Relaxed structures from a DFT study of these cases:
- WF6 adsorbed on a full inhibitor layer of (dimethylamino)trimethylsilane (bound by SiMe3(NMe2) + H* → SiC3H9* + C2H7N; 2.7 per nm²) on amorphous Al2O3 with 7.2 OH per nm²
- the reaction O-[C3H9Si]* + WF6 → O-WF5* + [C3H9Si]F at a full inhibitor layer of (dimethylamino)trimethylsilane (bound by SiMe3(NMe2) + H* → SiC3H9* + C2H7N; 2.7 per nm²) on amorphous Al2O3 with 7.2 OH per nm²
- the reaction WF6 → WF5* + F* at a full inhibitor layer of (dimethylamino)trimethylsilane (bound by SiMe3(NMe2) + H* → SiC3H9* + C2H7N; 2.7 per nm²) on amorphous Al2O3 with 7.2 OH per nm²
- the reaction O-H* + WF6 → O-WF5* + HF at a full inhibitor layer of (dimethylamino)trimethylsilane (bound by SiMe3(NMe2) + H* → SiC3H9* + C2H7N; 2.7 per nm²) on amorphous Al2O3 with 7.2 OH per nm²
- WF6 adsorbed on a full inhibitor layer of (dimethylamino)trimethylsilane (bound by SiMe3(NMe2) + H* → SiC3H9* + C2H7N; 2.7 per nm²), less one molecule per cell, on amorphous Al2O3 with 7.2 OH per nm²
- the reaction O-H* + WF6 → O-WF5* + HF at a full inhibitor layer of (dimethylamino)trimethylsilane (bound by SiMe3(NMe2) + H* → SiC3H9* + C2H7N; 2.7 per nm²), less one molecule per cell, on amorphous Al2O3 with 7.2 OH per nm²
- the reaction O-[C3H9Si]* + WF6 → O-WF5* + [C3H9Si]F at a full inhibitor layer of (dimethylamino)trimethylsilane (bound by SiMe3(NMe2) + H* → SiC3H9* + C2H7N; 2.7 per nm²), less one molecule per cell, on amorphous Al2O3 with 7.2 OH per nm²

They can include metastable forms and reference structures, such as a clean host or a free molecule. Learned potentials proposed many of the starting structures, and made any amorphous part.

A slab (Al36C6F6H30O61Si2W), relaxed in r2SCAN+rVV10 with the first 52 atoms held:
142
Lattice="10.3634 0 0 -0.0736 10.699 0 0 0 27.5" pbc="T T F"
H 0.559 4.656 6
H 9.607 0.713 6.199
H 5.632 10.403 6.731
O 0.467 5.129 6.829
O 9.748 10.666 6.761
H 9.216 6.821 7.071
O 5.081 10.394 7.52
H 5.85 3.325 7.611
H 1.074 0.032 7.696
O 8.667 6.339 7.703
O 9.895 2.857 7.856
O 7.309 9.059 7.923
O 7.394 1.112 8.008
O 5.21 2.731 8.013
O 2.407 3.369 8.13
Al 9.449 4.684 8.081
Al 1.776 5.05 8.104
O 2.843 6.349 8.106
Al 8.641 10.293 8.097
O 1.708 0.529 8.281
Al 1.059 2.227 8.485
Al 5.694 1.061 8.626
O 7.882 4.029 8.639
O 9.609 8.793 8.656
Al 8.473 2.212 8.85
Al 5.698 9.097 8.78
Al 8.071 7.672 8.858
O 3.776 9.044 9.201
Al 3.864 3.176 9.336
O 0.419 4.942 9.326
O 9.387 0.712 9.424
Al 3.141 7.388 9.432
O 4.031 1.361 9.509
O 6.329 7.542 9.528
Al 2.936 10.63 9.5
O 5.972 10.427 9.972
Al 6.879 4.149 10.114
O 0.801 2.328 10.245
O 5.134 4.168 10.174
Al 10.305 8.272 10.16
O 1.593 7.613 10.329
O 9.011 7.104 10.36
O 7.605 2.534 10.503
O 2.728 4.054 10.619
Al 0.226 0.58 10.739
O 4.096 6.629 10.674
Al 0.954 4.024 10.781
O 1.936 10.629 10.955
O 7.274 5.504 11.122
Al 5.875 6.843 11.183
O 9.971 9.604 11.252
Al 4.009 4.947 11.604
Al 5.887 10.117 11.639
Al 8.888 5.923 11.707
O 10.073 4.56 11.958
Al 8.003 1.821 12.096
Al 1.997 7.273 12.075
O 9.723 1.309 12.202
O 6.383 8.451 12.191
O 4.385 10.535 12.495
O 6.861 0.565 12.578
O 2.483 5.652 12.571
O 5.234 5.978 12.618
O 0.306 7.458 12.695
Al 2.551 10.411 12.695
O 4.494 3.606 12.811
Al 10.099 9.155 12.901
O 2.763 8.527 13.052
O 7.596 3.123 13.175
O 2.294 1.452 13.285
O 8.634 5.939 13.513
O 0.894 10.243 13.536
Al 0.357 1.228 13.725
Al 3.497 2.557 13.79
Al 6.01 3.339 13.821
Al 9.71 4.359 13.841
Al 7.083 8.519 13.876
Al 5.354 0.238 14.027
O 8.835 8.619 13.964
Al 2.262 5.396 14.303
Al 5.16 6.152 14.32
O 0.223 2.894 14.361
O 5.04 1.906 14.497
O 0.566 5.548 14.547
Al 9.973 7.074 14.464
H 1.612 3.342 14.839
O 2.577 3.717 14.797
O 6.508 7.154 14.8
O 6.6 9.992 14.769
O 9.389 0.846 14.935
O 6.042 4.728 14.934
O 3.507 6.57 14.872
Al 2.87 8.365 14.887
O 3.759 10.029 14.887
Al 7.663 5.638 15.11
O 1.056 8.08 15.245
O 8.652 4.163 15.353
Al 8 10.663 15.717
Al 9.245 2.514 15.794
H 3.628 10.401 15.782
O 8.875 6.777 15.938
H 0.838 8.38 16.14
O 7.614 1.615 16.33
H 8.552 7.619 16.324
O 3.252 8.285 16.764
O 8.419 9.423 16.834
H 3.385 7.343 16.942
H 7.088 1.82 17.105
H 0.689 5.567 17.149
O 10.22 2.542 17.202
H 2.224 4.666 17.261
F 5.454 10.022 17.373
F 3.153 10.549 17.397
C 1.326 4.971 17.809
H 0.77 10.23 17.828
F 5.118 7.643 18.108
H 0.775 8.459 18.096
Si 0.39 3.462 18.436
W 4.106 9.226 18.418
C 0.374 9.418 18.443
Si 8.876 9.398 18.427
H 1.643 5.6 18.646
H 8.784 6.959 18.713
H 8.558 4.559 18.812
H 8.778 1.11 18.858
H 2.386 2.076 18.911
H 7.222 7.676 19.138
H 7.232 0.309 19.236
C 8.301 7.81 19.199
C 8.317 0.221 19.296
F 3.007 7.983 19.254
C 9.299 4.064 19.447
C 1.535 2.44 19.492
H 0.775 9.552 19.451
F 5.418 9.328 19.726
F 3.331 10.338 19.688
H 1.024 1.563 19.897
H 8.8 3.239 19.96
H 9.605 4.786 20.208
H 1.927 3.014 20.335
H 8.584 7.779 20.255
H 8.582 0.199 20.356

A slab (Al36C6H30O61Si2), relaxed in r2SCAN+rVV10 with the first 52 atoms held:
135
Lattice="10.3634 0 0 -0.0736 10.699 0 0 0 27.5" pbc="T T F"
H 0.559 4.656 6
H 9.607 0.713 6.199
H 5.632 10.403 6.731
O 0.467 5.129 6.829
O 9.748 10.666 6.761
H 9.216 6.821 7.071
O 5.081 10.394 7.52
H 5.85 3.325 7.611
H 1.074 0.032 7.696
O 8.667 6.339 7.703
O 9.895 2.857 7.856
O 7.309 9.059 7.923
O 7.394 1.112 8.008
O 5.21 2.731 8.013
O 2.407 3.369 8.13
Al 9.449 4.684 8.081
Al 1.776 5.05 8.104
O 2.843 6.349 8.106
Al 8.641 10.293 8.097
O 1.708 0.529 8.281
Al 1.059 2.227 8.485
Al 5.694 1.061 8.626
O 7.882 4.029 8.639
O 9.609 8.793 8.656
Al 8.473 2.212 8.85
Al 5.698 9.097 8.78
Al 8.071 7.672 8.858
O 3.776 9.044 9.201
Al 3.864 3.176 9.336
O 0.419 4.942 9.326
O 9.387 0.712 9.424
Al 3.141 7.388 9.432
O 4.031 1.361 9.509
O 6.329 7.542 9.528
Al 2.936 10.63 9.5
O 5.972 10.427 9.972
Al 6.879 4.149 10.114
O 0.801 2.328 10.245
O 5.134 4.168 10.174
Al 10.305 8.272 10.16
O 1.593 7.613 10.329
O 9.011 7.104 10.36
O 7.605 2.534 10.503
O 2.728 4.054 10.619
Al 0.226 0.58 10.739
O 4.096 6.629 10.674
Al 0.954 4.024 10.781
O 1.936 10.629 10.955
O 7.274 5.504 11.122
Al 5.875 6.843 11.183
O 9.971 9.604 11.252
Al 4.009 4.947 11.604
Al 5.879 10.122 11.641
Al 8.893 5.927 11.702
O 10.065 4.55 11.953
Al 8.007 1.817 12.091
Al 1.993 7.276 12.082
O 9.727 1.312 12.203
O 6.369 8.455 12.198
O 4.38 10.544 12.5
O 6.87 0.558 12.58
O 2.479 5.65 12.568
O 5.236 5.975 12.621
O 0.28 7.434 12.668
Al 2.546 10.395 12.687
O 4.495 3.598 12.802
Al 10.098 9.138 12.902
O 2.746 8.53 13.072
O 7.608 3.122 13.176
O 2.299 1.438 13.297
O 8.623 5.927 13.508
O 0.889 10.236 13.527
Al 0.374 1.221 13.716
Al 3.507 2.546 13.788
Al 6.013 3.342 13.806
Al 9.698 4.341 13.824
Al 7.072 8.522 13.878
Al 5.357 0.235 14.04
O 8.823 8.612 13.963
Al 2.259 5.395 14.303
Al 5.142 6.158 14.324
O 0.22 2.885 14.359
Al 9.957 7.045 14.448
O 5.058 1.914 14.497
O 0.556 5.521 14.534
H 1.621 3.336 14.832
O 2.581 3.709 14.791
O 6.502 7.154 14.805
O 6.623 10.005 14.791
O 9.427 0.836 14.95
O 6.036 4.726 14.928
O 3.498 6.553 14.88
Al 2.85 8.344 14.946
O 3.885 10.001 14.908
Al 7.652 5.623 15.091
O 0.987 8.044 15.188
O 8.65 4.154 15.353
Al 8.036 10.662 15.702
Al 9.27 2.514 15.781
O 8.86 6.75 15.941
H 3.898 10.083 15.878
H 0.814 8.377 16.078
O 7.647 1.61 16.333
H 8.537 7.603 16.292
O 3.058 8.604 16.691
O 8.407 9.441 16.859
H 0.974 5.505 17.04
H 7.093 1.866 17.071
O 10.229 2.56 17.211
H 2.911 7.885 17.306
H 2.393 4.488 17.377
C 1.476 4.904 17.804
H 8.678 4.974 18.337
H 0.098 7.651 18.274
Si 0.319 3.555 18.41
H 0.714 9.312 18.414
Si 8.592 9.25 18.482
H 1.759 5.565 18.629
H 7.488 7.028 18.582
H 6.32 8.331 18.823
C -0.042 8.612 18.781
H 9.005 0.966 18.894
C 9.169 4.397 19.126
C 7.334 7.998 19.06
C 8.387 0.184 19.343
H 7.338 0.49 19.275
H 2.059 2.032 19.293
H 8.45 3.671 19.517
C 1.204 2.561 19.724
H 0.153 8.444 19.844
H 9.416 5.09 19.935
H 7.39 7.838 20.139
H 0.547 1.813 20.174
H 8.635 0.123 20.406
H 1.578 3.202 20.526

A slab (Al36C6H30O61Si2), relaxed in r2SCAN+rVV10 with the first 52 atoms held:
135
Lattice="10.3634 0 0 -0.0736 10.699 0 0 0 27.5" pbc="T T F"
H 0.559 4.656 6
H 9.607 0.713 6.199
H 5.632 10.403 6.731
O 0.467 5.129 6.829
O 9.748 10.666 6.761
H 9.216 6.821 7.071
O 5.081 10.394 7.52
H 5.85 3.325 7.611
H 1.074 0.032 7.696
O 8.667 6.339 7.703
O 9.895 2.857 7.856
O 7.309 9.059 7.923
O 7.394 1.112 8.008
O 5.21 2.731 8.013
O 2.407 3.369 8.13
Al 9.449 4.684 8.081
Al 1.776 5.05 8.104
O 2.843 6.349 8.106
Al 8.641 10.293 8.097
O 1.708 0.529 8.281
Al 1.059 2.227 8.485
Al 5.694 1.061 8.626
O 7.882 4.029 8.639
O 9.609 8.793 8.656
Al 8.473 2.212 8.85
Al 5.698 9.097 8.78
Al 8.071 7.672 8.858
O 3.776 9.044 9.201
Al 3.864 3.176 9.336
O 0.419 4.942 9.326
O 9.387 0.712 9.424
Al 3.141 7.388 9.432
O 4.031 1.361 9.509
O 6.329 7.542 9.528
Al 2.936 10.63 9.5
O 5.972 10.427 9.972
Al 6.879 4.149 10.114
O 0.801 2.328 10.245
O 5.134 4.168 10.174
Al 10.305 8.272 10.16
O 1.593 7.613 10.329
O 9.011 7.104 10.36
O 7.605 2.534 10.503
O 2.728 4.054 10.619
Al 0.226 0.58 10.739
O 4.096 6.629 10.674
Al 0.954 4.024 10.781
O 1.936 10.629 10.955
O 7.274 5.504 11.122
Al 5.875 6.843 11.183
O 9.971 9.604 11.252
Al 4.009 4.947 11.604
Al 5.879 10.122 11.642
Al 8.892 5.927 11.702
O 10.067 4.554 11.955
Al 8.006 1.815 12.092
Al 1.995 7.277 12.082
O 9.728 1.312 12.204
O 6.368 8.454 12.197
O 4.382 10.545 12.505
O 6.873 0.552 12.585
O 2.477 5.65 12.566
O 5.237 5.973 12.618
O 0.286 7.441 12.673
Al 2.548 10.397 12.688
O 4.49 3.602 12.81
Al 10.099 9.143 12.902
O 2.754 8.529 13.07
O 7.604 3.118 13.174
O 2.299 1.442 13.301
O 8.628 5.937 13.507
O 0.893 10.239 13.525
Al 0.378 1.226 13.717
Al 3.506 2.548 13.799
Al 6.013 3.341 13.809
Al 9.705 4.351 13.826
Al 7.075 8.519 13.876
Al 5.361 0.233 14.045
O 8.825 8.621 13.965
Al 2.26 5.392 14.3
Al 5.145 6.152 14.321
O 0.218 2.89 14.36
O 5.059 1.913 14.5
O 0.56 5.529 14.541
Al 9.962 7.055 14.451
O 2.582 3.711 14.808
O 6.502 7.152 14.802
O 6.624 9.994 14.799
O 9.434 0.839 14.949
H 1.625 3.338 14.852
O 6.039 4.725 14.93
O 3.502 6.543 14.875
Al 2.863 8.337 14.94
O 3.885 10.002 14.914
Al 7.654 5.633 15.09
O 1 8.053 15.188
O 8.65 4.164 15.345
Al 8.042 10.658 15.696
Al 9.252 2.518 15.767
O 8.862 6.76 15.938
H 3.916 10.064 15.886
H 0.836 8.374 16.085
O 7.623 1.613 16.291
H 8.555 7.6 16.332
O 3.102 8.555 16.687
O 8.46 9.477 16.882
H 7.029 1.878 16.994
H 0.641 5.598 17.132
O 10.17 2.572 17.223
H 3.057 7.795 17.268
H 2.087 4.677 17.591
H 0.64 0.342 17.92
C 1.116 5.04 17.943
H 1.126 9.361 17.955
H 8.242 4.819 18.211
Si 9.028 9.563 18.431
C 0.452 10.08 18.431
Si 0.024 3.603 18.46
H 9.412 7.124 18.639
H 1.295 5.725 18.777
H 8.275 1.121 18.991
C 8.724 4.263 19.021
H 7.802 7.548 19.222
C 8.845 7.874 19.195
H 8.058 3.448 19.318
H 6.948 10.603 19.313
C 8.092 0.117 19.381
H 0.813 10.211 19.455
H 1.783 2.26 19.588
C 0.836 2.715 19.889
H 8.811 4.94 19.873
H 9.22 7.873 20.222
H 0.196 1.919 20.276
H 8.36 0.126 20.441
H 1.042 3.407 20.709

A slab (Al36C6F6H30O61Si2W), relaxed in r2SCAN+rVV10 with the first 52 atoms held:
142
Lattice="10.3634 0 0 -0.0736 10.699 0 0 0 27.5" pbc="T T F"
H 0.559 4.656 6
H 9.607 0.713 6.199
H 5.632 10.403 6.731
O 0.467 5.129 6.829
O 9.748 10.666 6.761
H 9.216 6.821 7.071
O 5.081 10.394 7.52
H 5.85 3.325 7.611
H 1.074 0.032 7.696
O 8.667 6.339 7.703
O 9.895 2.857 7.856
O 7.309 9.059 7.923
O 7.394 1.112 8.008
O 5.21 2.731 8.013
O 2.407 3.369 8.13
Al 9.449 4.684 8.081
Al 1.776 5.05 8.104
O 2.843 6.349 8.106
Al 8.641 10.293 8.097
O 1.708 0.529 8.281
Al 1.059 2.227 8.485
Al 5.694 1.061 8.626
O 7.882 4.029 8.639
O 9.609 8.793 8.656
Al 8.473 2.212 8.85
Al 5.698 9.097 8.78
Al 8.071 7.672 8.858
O 3.776 9.044 9.201
Al 3.864 3.176 9.336
O 0.419 4.942 9.326
O 9.387 0.712 9.424
Al 3.141 7.388 9.432
O 4.031 1.361 9.509
O 6.329 7.542 9.528
Al 2.936 10.63 9.5
O 5.972 10.427 9.972
Al 6.879 4.149 10.114
O 0.801 2.328 10.245
O 5.134 4.168 10.174
Al 10.305 8.272 10.16
O 1.593 7.613 10.329
O 9.011 7.104 10.36
O 7.605 2.534 10.503
O 2.728 4.054 10.619
Al 0.226 0.58 10.739
O 4.096 6.629 10.674
Al 0.954 4.024 10.781
O 1.936 10.629 10.955
O 7.274 5.504 11.122
Al 5.875 6.843 11.183
O 9.971 9.604 11.252
Al 4.009 4.947 11.604
Al 5.916 10.123 11.634
Al 8.886 5.935 11.698
O 10.07 4.582 11.956
Al 8.063 1.803 12.111
Al 1.979 7.273 12.068
O 9.77 1.275 12.249
O 6.389 8.445 12.173
O 4.405 10.524 12.461
O 6.886 0.561 12.588
O 2.465 5.65 12.567
O 5.229 5.983 12.624
O 0.288 7.476 12.706
Al 2.569 10.414 12.688
O 4.492 3.617 12.805
Al 10.082 9.195 12.904
O 2.784 8.503 13.027
O 2.304 1.488 13.158
O 7.617 3.088 13.233
O 8.617 5.947 13.51
O 0.937 10.203 13.544
Al 3.472 2.565 13.758
Al 5.998 3.35 13.802
Al 9.695 4.392 13.823
Al 0.494 1.188 13.9
Al 7.059 8.521 13.85
Al 5.307 0.259 14.004
O 8.81 8.645 13.97
O 0.108 2.902 14.34
Al 2.244 5.422 14.296
Al 5.124 6.168 14.326
O 5.02 1.925 14.49
Al 9.952 7.094 14.457
O 0.548 5.563 14.561
O 2.56 3.733 14.785
O 6.489 7.162 14.785
O 6.5 9.962 14.769
O 3.574 10.167 14.772
O 9.272 0.806 14.883
H 1.629 3.351 14.88
O 6.019 4.735 14.927
O 3.476 6.599 14.875
Al 2.808 8.39 14.853
Al 7.628 5.666 15.097
O 1.017 8.082 15.258
H 3.191 0.022 15.43
O 8.621 4.204 15.395
F 1.471 1.115 15.62
Al 9.063 2.491 15.572
Al 7.913 10.632 15.687
O 8.847 6.793 15.932
H 0.773 8.505 16.092
O 7.535 1.614 16.29
H 8.509 7.635 16.301
H 0.63 1.809 16.599
O 3.24 8.534 16.662
O 8.339 9.423 16.841
H 6.834 1.907 16.874
O 10.225 2.351 17.019
H 0.705 5.367 17.057
H 2.196 4.463 17.412
F 5.343 9.971 17.375
F 5.351 7.287 17.559
H 0.736 10.246 17.71
C 1.234 4.787 17.819
H 0.81 8.502 18.069
W 4.227 8.666 18.135
H 8.382 4.475 18.155
Si 0.195 3.349 18.365
Si 8.868 9.336 18.402
C 0.369 9.459 18.376
H 8.998 6.889 18.609
H 1.445 5.447 18.665
H 8.48 0.992 18.947
F 3.276 10.077 18.883
C 8.895 3.928 18.95
H 1.966 1.807 19.14
H 7.378 7.444 19.062
F 3.187 7.482 19.116
C 8.441 7.675 19.122
H 8.256 3.11 19.285
C 8.199 0.034 19.386
H 0.782 9.659 19.367
H 7.037 10.662 19.402
C 1.085 2.276 19.586
F 5.388 8.753 19.627
H 9.012 4.618 19.788
H 0.441 1.479 19.963
H 8.726 7.648 20.178
H 8.548 0.023 20.422
H 1.424 2.867 20.44

A slab (Al36C6F5H29O61Si2W), relaxed in r2SCAN+rVV10 with the first 52 atoms held:
140
Lattice="10.3634 0 0 -0.0736 10.699 0 0 0 27.5" pbc="T T F"
H 0.559 4.656 6
H 9.607 0.713 6.199
H 5.632 10.403 6.731
O 0.467 5.129 6.829
O 9.748 10.666 6.761
H 9.216 6.821 7.071
O 5.081 10.394 7.52
H 5.85 3.325 7.611
H 1.074 0.032 7.696
O 8.667 6.339 7.703
O 9.895 2.857 7.856
O 7.309 9.059 7.923
O 7.394 1.112 8.008
O 5.21 2.731 8.013
O 2.407 3.369 8.13
Al 9.449 4.684 8.081
Al 1.776 5.05 8.104
O 2.843 6.349 8.106
Al 8.641 10.293 8.097
O 1.708 0.529 8.281
Al 1.059 2.227 8.485
Al 5.694 1.061 8.626
O 7.882 4.029 8.639
O 9.609 8.793 8.656
Al 8.473 2.212 8.85
Al 5.698 9.097 8.78
Al 8.071 7.672 8.858
O 3.776 9.044 9.201
Al 3.864 3.176 9.336
O 0.419 4.942 9.326
O 9.387 0.712 9.424
Al 3.141 7.388 9.432
O 4.031 1.361 9.509
O 6.329 7.542 9.528
Al 2.936 10.63 9.5
O 5.972 10.427 9.972
Al 6.879 4.149 10.114
O 0.801 2.328 10.245
O 5.134 4.168 10.174
Al 10.305 8.272 10.16
O 1.593 7.613 10.329
O 9.011 7.104 10.36
O 7.605 2.534 10.503
O 2.728 4.054 10.619
Al 0.226 0.58 10.739
O 4.096 6.629 10.674
Al 0.954 4.024 10.781
O 1.936 10.629 10.955
O 7.274 5.504 11.122
Al 5.875 6.843 11.183
O 9.971 9.604 11.252
Al 4.009 4.947 11.604
Al 5.874 10.115 11.637
Al 8.89 5.921 11.706
O 10.077 4.559 11.959
Al 8.002 1.819 12.095
Al 2.005 7.279 12.081
O 9.723 1.309 12.202
O 6.379 8.456 12.187
O 4.378 10.539 12.507
O 6.854 0.561 12.577
O 2.488 5.655 12.575
O 5.235 5.977 12.619
O 0.312 7.457 12.693
Al 2.543 10.412 12.68
O 4.491 3.605 12.815
Al 10.107 9.152 12.9
O 2.758 8.542 13.067
O 7.593 3.115 13.177
O 2.304 1.444 13.302
O 8.647 5.938 13.511
O 0.896 10.246 13.532
Al 0.363 1.231 13.724
Al 3.505 2.553 13.803
Al 6.011 3.344 13.822
Al 9.726 4.366 13.845
Al 7.096 8.524 13.866
Al 5.391 0.242 14.016
O 8.845 8.621 13.964
Al 2.277 5.401 14.312
Al 5.166 6.16 14.325
O 0.227 2.895 14.364
O 5.051 1.903 14.499
Al 9.978 7.072 14.463
O 0.579 5.55 14.554
O 2.59 3.72 14.813
O 6.528 7.155 14.773
O 6.632 9.996 14.774
O 9.403 0.844 14.935
H 1.63 3.347 14.863
O 6.046 4.731 14.933
O 3.516 6.58 14.869
Al 2.876 8.34 14.909
O 3.905 9.937 14.947
Al 7.665 5.641 15.106
O 1.052 8.081 15.243
O 8.658 4.166 15.348
Al 8.023 10.659 15.716
Al 9.238 2.512 15.78
O 8.879 6.774 15.935
H 4.073 10.12 15.886
H 0.827 8.379 16.135
O 7.604 1.609 16.309
H 8.558 7.609 16.337
O 3.18 8.355 16.781
O 8.438 9.435 16.853
H 7.065 1.83 17.071
H 0.59 5.529 17.144
O 10.174 2.515 17.217
F 5.39 7.093 17.383
F 5.18 9.827 17.408
H 2.086 4.66 17.55
H 0.708 0.085 17.764
C 1.112 4.981 17.933
H 1.033 9.057 17.982
W 4.268 8.351 18.196
H 8.257 4.684 18.367
Si 8.99 9.471 18.416
C 0.441 9.893 18.369
Si 0.082 3.514 18.477
H 9.45 7.057 18.632
H 1.3 5.667 18.763
H 8.416 1.069 19.007
C 8.807 4.138 19.14
F 3.433 7.009 19.141
H 7.773 7.402 19.078
C 8.798 7.771 19.141
F 3.324 9.574 19.208
H 6.985 10.648 19.287
C 8.139 0.078 19.372
H 1.908 2.137 19.441
H 0.833 10.089 19.369
H 8.177 3.317 19.49
F 5.641 8.458 19.479
C 0.984 2.583 19.819
H 8.942 4.824 19.979
H 0.37 1.775 20.223
H 9.08 7.775 20.198
H 8.393 0.04 20.435
H 1.249 3.246 20.646

A slab (Al36C6F6H30O61Si2W), relaxed in r2SCAN+rVV10 with the first 52 atoms held:
142
Lattice="10.3634 0 0 -0.0736 10.699 0 0 0 27.5" pbc="T T F"
H 0.559 4.656 6
H 9.607 0.713 6.199
H 5.632 10.403 6.731
O 0.467 5.129 6.829
O 9.748 10.666 6.761
H 9.216 6.821 7.071
O 5.081 10.394 7.52
H 5.85 3.325 7.611
H 1.074 0.032 7.696
O 8.667 6.339 7.703
O 9.895 2.857 7.856
O 7.309 9.059 7.923
O 7.394 1.112 8.008
O 5.21 2.731 8.013
O 2.407 3.369 8.13
Al 9.449 4.684 8.081
Al 1.776 5.05 8.104
O 2.843 6.349 8.106
Al 8.641 10.293 8.097
O 1.708 0.529 8.281
Al 1.059 2.227 8.485
Al 5.694 1.061 8.626
O 7.882 4.029 8.639
O 9.609 8.793 8.656
Al 8.473 2.212 8.85
Al 5.698 9.097 8.78
Al 8.071 7.672 8.858
O 3.776 9.044 9.201
Al 3.864 3.176 9.336
O 0.419 4.942 9.326
O 9.387 0.712 9.424
Al 3.141 7.388 9.432
O 4.031 1.361 9.509
O 6.329 7.542 9.528
Al 2.936 10.63 9.5
O 5.972 10.427 9.972
Al 6.879 4.149 10.114
O 0.801 2.328 10.245
O 5.134 4.168 10.174
Al 10.305 8.272 10.16
O 1.593 7.613 10.329
O 9.011 7.104 10.36
O 7.605 2.534 10.503
O 2.728 4.054 10.619
Al 0.226 0.58 10.739
O 4.096 6.629 10.674
Al 0.954 4.024 10.781
O 1.936 10.629 10.955
O 7.274 5.504 11.122
Al 5.875 6.843 11.183
O 9.971 9.604 11.252
Al 4.009 4.947 11.604
Al 5.879 10.116 11.644
Al 8.888 5.929 11.708
O 10.074 4.566 11.957
Al 8.003 1.813 12.097
Al 1.994 7.274 12.076
O 9.729 1.316 12.193
O 6.382 8.455 12.198
O 4.387 10.533 12.528
O 6.874 0.54 12.593
O 2.472 5.645 12.554
O 5.228 5.98 12.624
O 0.299 7.455 12.683
Al 2.546 10.408 12.677
O 4.492 3.598 12.813
Al 10.109 9.152 12.899
O 2.749 8.542 13.053
O 7.587 3.11 13.17
O 2.309 1.44 13.295
O 8.64 5.95 13.513
O 0.894 10.251 13.536
Al 0.377 1.25 13.706
Al 3.511 2.545 13.804
Al 6.01 3.338 13.819
Al 9.728 4.382 13.838
Al 7.097 8.524 13.881
O 8.848 8.629 13.972
Al 5.395 0.222 14.05
O 0.25 2.92 14.342
Al 2.27 5.382 14.286
Al 5.153 6.154 14.336
O 5.054 1.892 14.502
Al 9.968 7.082 14.473
O 0.581 5.572 14.551
H 1.619 3.342 14.835
O 2.59 3.713 14.801
O 3.485 6.578 14.832
O 6.512 7.157 14.785
O 6.654 9.992 14.823
O 9.412 0.888 14.901
O 6.044 4.726 14.925
Al 2.873 8.336 14.894
O 3.898 9.892 14.969
Al 7.653 5.639 15.108
O 8.658 4.169 15.331
O 1.033 8.112 15.252
Al 8.087 10.663 15.716
Al 9.25 2.53 15.774
O 8.869 6.763 15.939
H 0.685 8.753 15.892
H 4.054 10.06 15.921
O 7.644 1.599 16.335
H 8.585 7.58 16.392
O 3.13 8.222 16.838
O 8.753 9.513 16.81
H 7.114 1.814 17.105
H 0.655 5.598 17.054
H 2.566 7.479 17.109
O 10.206 2.58 17.197
F 4.97 6.537 17.251
F 4.753 9.868 17.382
H 2.133 4.694 17.486
F 6.448 8.352 17.703
H 0.854 0.465 17.803
H 1.371 9.486 17.826
C 1.165 5.052 17.852
H 8.306 4.86 18.232
W 4.668 8.136 18.23
C 0.71 10.203 18.319
Si 0.094 3.624 18.425
Si 9.306 9.607 18.373
H 9.783 7.181 18.526
H 1.362 5.736 18.68
F 3.282 7.077 18.944
H 8.497 1.133 18.994
C 8.812 4.295 19.021
C 9.258 7.915 19.141
H 7.188 10.578 19.243
C 8.326 0.111 19.337
H 8.145 3.49 19.343
H 8.24 7.554 19.296
H 1.113 10.337 19.326
H 1.911 2.327 19.514
F 5.573 7.352 19.646
F 4.096 9.291 19.56
C 0.956 2.754 19.831
H 8.933 4.971 19.87
H 9.759 7.937 20.113
H 0.347 1.943 20.235
H 8.571 0.08 20.402
H 1.16 3.454 20.645
